Relaxed structures: P4/mmm TiAlN2(110) [rock salt (100)] on P63/mmc Ru(10-10)

2 cells of TiAlN2(110) on 3 of Ru(10-10), with [001] along [0001]; the film is strained by +1.4% and −2.1% in the plane and +0.4% along its normal. The learned potential PET-MAD placed the film on the substrate, for up to three pairs of terminations. DFT then relaxed up to 6 Å on each side of the interface, with the rest of the substrate held and the rest of the film rigid, and the same atoms of each slab alone.

The interface (12 Al, 24 N, 30 Ru and 12 Ti atoms), relaxed in r2SCAN+rVV10:
78
Lattice="0 4.2669 0 -8.0975 0 0 0 0 35.84" pbc="T T F"
Ru -8.097 3.196 6.627
Ru -5.397 3.196 6.627
Ru -2.698 3.196 6.627
Ru -6.746 1.063 7.288
Ru -4.047 1.063 7.288
Ru -1.348 1.063 7.288
Ru -6.749 3.199 8.812
Ru -4.05 3.199 8.812
Ru -1.35 3.199 8.812
Ru -5.399 1.065 9.582
Ru -2.699 1.065 9.582
Ru 0 1.065 9.582
Ru -5.399 3.2 11.166
Ru -2.7 3.2 11.166
Ru -0.001 3.2 11.166
Ru -6.75 1.065 11.939
Ru -4.049 1.065 11.938
Ru -1.35 1.065 11.902
Ru -1.349 3.195 13.448
Ru -6.721 3.199 13.513
Ru -4.078 3.199 13.509
Ru -8.068 1.067 14.241
Ru -2.729 1.068 14.233
Ru -5.397 1.066 14.354
Ru -2.693 3.197 15.763
Ru -0.005 3.197 15.767
Ru -5.399 3.202 15.851
Ru -1.353 1.047 16.394
Ru -6.81 1.067 16.626
Ru -3.987 1.067 16.62
Ti -7.429 3.22 18.311
Ti -3.32 3.22 18.303
Al -5.379 1.089 18.799
N -7.384 1.085 18.861
N -3.371 1.085 18.856
Al -1.326 1.094 18.855
N -5.377 3.215 18.919
N -1.328 3.217 18.945
Al -7.385 1.085 20.815
Al -3.371 1.085 20.811
Ti -5.378 3.219 20.831
N -1.329 1.086 20.939
N -7.399 3.22 20.924
N -3.356 3.22 20.926
Ti -1.329 3.221 20.863
N -5.377 1.085 20.961
Al -1.329 1.085 22.949
N -7.405 1.085 23.012
Al -5.377 1.085 22.955
N -3.351 1.085 23.012
Ti -7.404 3.218 22.977
N -5.378 3.218 22.993
Ti -3.352 3.218 22.976
N -1.329 3.219 22.998
Al -7.401 1.085 25.054
N -5.378 1.086 25.065
Al -3.352 1.085 25.054
N -1.329 1.086 25.065
N -7.403 3.218 25.051
Ti -5.378 3.217 25.08
N -3.354 3.218 25.051
Ti -1.329 3.217 25.08
N -7.403 1.085 27.094
Al -5.377 1.085 27.116
N -3.354 1.085 27.094
Al -1.329 1.085 27.116
Ti -7.404 3.216 27.094
N -5.379 3.217 27.148
Ti -3.355 3.216 27.094
N -1.331 3.217 27.148
Al -7.401 1.086 29.103
N -5.379 1.084 29.132
Al -3.353 1.086 29.103
N -1.33 1.084 29.132
Ti -5.378 3.218 29.11
Ti -1.33 3.218 29.11
N -7.403 3.216 29.333
N -3.354 3.216 29.333

The strained slab of P4/mmm TiAlN2(110) [rock salt (100)] alone (12 Al, 24 N and 12 Ti atoms), relaxed in r2SCAN+rVV10:
48
Lattice="0 4.2669 0 -8.0975 0 0 0 0 24" pbc="T T F"
N -5.377 3.214 6.685
N -1.328 3.214 6.685
N -7.401 1.08 6.869
Al -5.377 1.081 6.901
N -3.353 1.08 6.869
Al -1.328 1.081 6.901
Ti -7.401 3.214 6.886
Ti -3.353 3.214 6.886
Al -7.402 1.08 8.888
N -5.377 1.081 8.906
Al -3.353 1.08 8.888
N -1.328 1.081 8.906
N -7.402 3.214 8.868
Ti -5.377 3.214 8.867
N -3.353 3.214 8.868
Ti -1.328 3.214 8.867
Ti -7.402 3.214 10.913
Ti -3.353 3.214 10.913
N -7.402 1.081 10.955
Al -5.377 1.08 10.962
N -3.353 1.081 10.955
Al -1.328 1.08 10.962
N -5.377 3.214 10.962
N -1.329 3.214 10.962
Al -7.4 1.081 13.017
N -5.377 1.082 13.027
Al -3.351 1.081 13.017
N -1.328 1.082 13.027
N -7.402 3.214 13.014
Ti -5.377 3.213 13.043
N -3.353 3.214 13.014
Ti -1.329 3.213 13.043
N -7.402 1.081 15.057
Al -5.377 1.08 15.079
N -3.353 1.081 15.057
Al -1.328 1.08 15.079
Ti -7.403 3.212 15.056
N -5.379 3.213 15.111
Ti -3.354 3.212 15.056
N -1.33 3.213 15.111
Al -7.401 1.081 17.066
N -5.378 1.079 17.095
Al -3.352 1.081 17.066
N -1.329 1.079 17.095
Ti -5.378 3.214 17.073
Ti -1.329 3.214 17.073
N -7.402 3.211 17.296
N -3.353 3.211 17.296
